Relaxed structures from a DFT study of OH adsorbed on bare In0.5Ga0.5As(110)

They can include metastable forms and reference structures, such as a clean host or a free molecule. Learned potentials proposed many of the starting structures, and made any amorphous part.

A slab (As30Ga15HIn15O, net moment 1 μB), relaxed in r2SCAN+rVV10 with the first 24 atoms held:
62
Lattice="10.1604 0 0 -0.0606 14.3474 0 0 0 26" pbc="T T F"
As 9.29 2.441 5
As 2.495 7.223 5.001
As 5.863 12.005 5.002
As 2.868 0.101 5.187
As 6.235 4.884 5.186
As 9.6 9.665 5.185
In 0.324 0.246 5.726
In 3.692 5.027 5.726
In 7.057 9.808 5.729
Ga 7.025 2.679 5.833
Ga 0.23 7.46 5.834
Ga 3.598 12.243 5.835
As 5.894 1.146 7.337
In 0.028 3.471 7.277
As 9.26 5.927 7.338
In 3.393 8.253 7.279
As 2.467 10.711 7.339
In 6.761 13.036 7.279
Ga 3.418 1.101 7.382
Ga 6.785 5.884 7.382
Ga -0.008 10.668 7.379
As 2.648 3.445 7.492
As 6.013 8.226 7.495
As 9.381 13.01 7.493
As 5.923 4.772 9.436
As 9.293 9.538 9.427
As 2.497 14.33 9.437
In 6.838 2.321 9.486
As 9.464 2.26 9.512
Ga 3.441 4.683 9.497
As 2.674 7.049 9.536
In 0.048 7.077 9.496
Ga 6.806 9.465 9.493
As 6.053 11.836 9.537
In 3.429 11.876 9.483
Ga 0.019 14.249 9.483
Ga 0.103 3.482 11.523
As 2.56 3.518 11.511
As 5.912 8.276 11.474
As 9.26 13.068 11.462
As 6.094 1.05 11.615
As 9.415 5.795 11.648
Ga 3.446 8.238 11.586
As 2.65 10.584 11.626
Ga 6.777 13.05 11.594
In 3.475 1.048 11.683
In 6.778 5.788 11.731
In 0.019 10.612 11.679
Ga 0.33 7.391 13.13
Ga 3.723 12.14 13.141
In 7.042 9.804 13.23
In 0.418 0.11 13.256
In 3.665 5.065 13.297
As 9.249 2.335 13.439
Ga 6.666 2.378 13.641
As 2.663 7.412 13.781
As 6.059 12.148 13.783
As 6.114 4.716 14.035
As 9.508 9.44 13.963
As 2.797 14.208 14.004
H 6.287 0.457 14.946
O 6.228 1.408 15.096

A slab (As30Ga15HIn15O, net moment 1 μB), relaxed in r2SCAN+rVV10 with the first 24 atoms held:
62
Lattice="10.1604 0 0 -0.0606 14.3474 0 0 0 26" pbc="T T F"
As 9.29 2.441 5
As 2.495 7.223 5.001
As 5.863 12.005 5.002
As 2.868 0.101 5.187
As 6.235 4.884 5.186
As 9.6 9.665 5.185
In 0.324 0.246 5.726
In 3.692 5.027 5.726
In 7.057 9.808 5.729
Ga 7.025 2.679 5.833
Ga 0.23 7.46 5.834
Ga 3.598 12.243 5.835
As 5.894 1.146 7.337
In 0.028 3.471 7.277
As 9.26 5.927 7.338
In 3.393 8.253 7.279
As 2.467 10.711 7.339
In 6.761 13.036 7.279
Ga 3.418 1.101 7.382
Ga 6.785 5.884 7.382
Ga -0.008 10.668 7.379
As 2.648 3.445 7.492
As 6.013 8.226 7.495
As 9.381 13.01 7.493
As 2.578 0.005 9.436
As 9.275 9.534 9.416
In 6.835 2.308 9.505
As 9.466 2.291 9.545
Ga 3.443 4.661 9.502
As 5.927 4.776 9.454
As 2.662 7.019 9.519
In 0.041 7.077 9.498
Ga 6.805 9.452 9.494
As 6.019 11.813 9.494
In 3.384 11.889 9.503
Ga 0.048 14.287 9.459
Ga 6.952 13.087 11.364
As 2.556 3.484 11.515
Ga 3.404 8.239 11.541
As 5.873 8.383 11.496
As 9.378 13.107 11.451
Ga 0.087 3.479 11.604
As 2.565 10.552 11.575
In 3.437 0.98 11.746
As 6.075 0.994 11.68
As 9.424 5.829 11.67
In 6.793 5.921 11.695
In 10.085 10.583 11.695
O 6.418 12.012 12.849
Ga 7.151 2.626 13.144
Ga 0.231 7.486 13.188
In 0.385 0.25 13.277
In 3.638 5.087 13.259
Ga 3.414 11.711 13.544
In 6.65 9.832 13.556
H 6.368 12.524 13.666
As 9.501 2.594 13.797
As 2.627 7.453 13.768
As 6.131 4.68 13.954
As 9.302 9.526 13.982
As 2.782 14.059 14.018
As 4.557 10.29 15.141

A slab (As30Ga15HIn15O, net moment 1 μB), relaxed in r2SCAN+rVV10 with the first 24 atoms held:
62
Lattice="10.1604 0 0 -0.0606 14.3474 0 0 0 26" pbc="T T F"
As 9.29 2.441 5
As 2.495 7.223 5.001
As 5.863 12.005 5.002
As 2.868 0.101 5.187
As 6.235 4.884 5.186
As 9.6 9.665 5.185
In 0.324 0.246 5.726
In 3.692 5.027 5.726
In 7.057 9.808 5.729
Ga 7.025 2.679 5.833
Ga 0.23 7.46 5.834
Ga 3.598 12.243 5.835
As 5.894 1.146 7.337
In 0.028 3.471 7.277
As 9.26 5.927 7.338
In 3.393 8.253 7.279
As 2.467 10.711 7.339
In 6.761 13.036 7.279
Ga 3.418 1.101 7.382
Ga 6.785 5.884 7.382
Ga -0.008 10.668 7.379
As 2.648 3.445 7.492
As 6.013 8.226 7.495
As 9.381 13.01 7.493
As 5.919 4.742 9.403
As 9.288 9.555 9.439
As 2.506 14.342 9.45
In 6.858 2.293 9.49
As 9.476 2.265 9.524
Ga 3.439 4.69 9.479
As 2.664 7.05 9.533
In 0.036 7.092 9.494
Ga 6.803 9.469 9.488
As 6.051 11.836 9.54
In 3.426 11.883 9.482
Ga 0.018 14.246 9.501
As 2.525 3.498 11.446
As 5.891 8.283 11.474
As 9.273 13.116 11.517
As 6.114 1.047 11.633
Ga 0.051 3.425 11.593
In 6.8 5.822 11.642
As 9.425 5.785 11.638
Ga 3.426 8.247 11.576
As 2.63 10.583 11.619
Ga 6.793 13.036 11.599
In 3.495 1.05 11.713
In 0.002 10.652 11.692
Ga 0.286 7.403 13.127
Ga 3.713 12.138 13.13
In 3.502 5.088 13.241
In 7.019 9.815 13.23
In 0.35 0.27 13.299
Ga 7.227 2.064 13.606
As 5.959 4.343 13.651
As 9.583 2.632 13.811
As 2.63 7.442 13.792
As 6.042 12.147 13.787
As 9.482 9.45 13.965
As 2.762 14.191 13.98
H 5.993 0.648 15.04
O 6.816 1.143 15.099

A slab (As30Ga15HIn15O, net moment 1 μB), relaxed in r2SCAN+rVV10 with the first 24 atoms held:
62
Lattice="10.1604 0 0 -0.0606 14.3474 0 0 0 26" pbc="T T F"
As 9.29 2.441 5
As 2.495 7.223 5.001
As 5.863 12.005 5.002
As 2.868 0.101 5.187
As 6.235 4.884 5.186
As 9.6 9.665 5.185
In 0.324 0.246 5.726
In 3.692 5.027 5.726
In 7.057 9.808 5.729
Ga 7.025 2.679 5.833
Ga 0.23 7.46 5.834
Ga 3.598 12.243 5.835
As 5.894 1.146 7.337
In 0.028 3.471 7.277
As 9.26 5.927 7.338
In 3.393 8.253 7.279
As 2.467 10.711 7.339
In 6.761 13.036 7.279
Ga 3.418 1.101 7.382
Ga 6.785 5.884 7.382
Ga -0.008 10.668 7.379
As 2.648 3.445 7.492
As 6.013 8.226 7.495
As 9.381 13.01 7.493
As 5.915 4.741 9.4
As 9.291 9.553 9.44
In 6.859 2.294 9.49
As 9.477 2.264 9.528
Ga 3.435 4.691 9.481
In 0.037 7.089 9.494
As 2.664 7.052 9.534
Ga 6.805 9.473 9.484
As 6.047 11.837 9.537
In 3.421 11.884 9.485
Ga 0.019 14.246 9.498
As 2.507 14.345 9.453
As 2.523 3.499 11.453
As 5.89 8.291 11.467
As 9.266 13.108 11.503
As 6.103 1.04 11.623
Ga 0.048 3.422 11.602
In 6.8 5.837 11.629
As 9.425 5.782 11.64
Ga 3.426 8.256 11.573
As 2.64 10.596 11.634
Ga 6.788 13.03 11.599
In 3.488 1.05 11.726
In 0.009 10.65 11.693
Ga 0.286 7.403 13.124
Ga 3.728 12.158 13.149
In 3.506 5.098 13.238
In 7.017 9.829 13.217
In 0.36 0.247 13.276
Ga 7.188 2.075 13.578
As 5.965 4.368 13.641
As 9.557 2.599 13.81
As 2.628 7.448 13.789
As 6.062 12.162 13.801
As 9.479 9.447 13.96
As 2.759 14.205 13.997
O 6.509 1.14 14.969
H 6.995 1.272 15.788
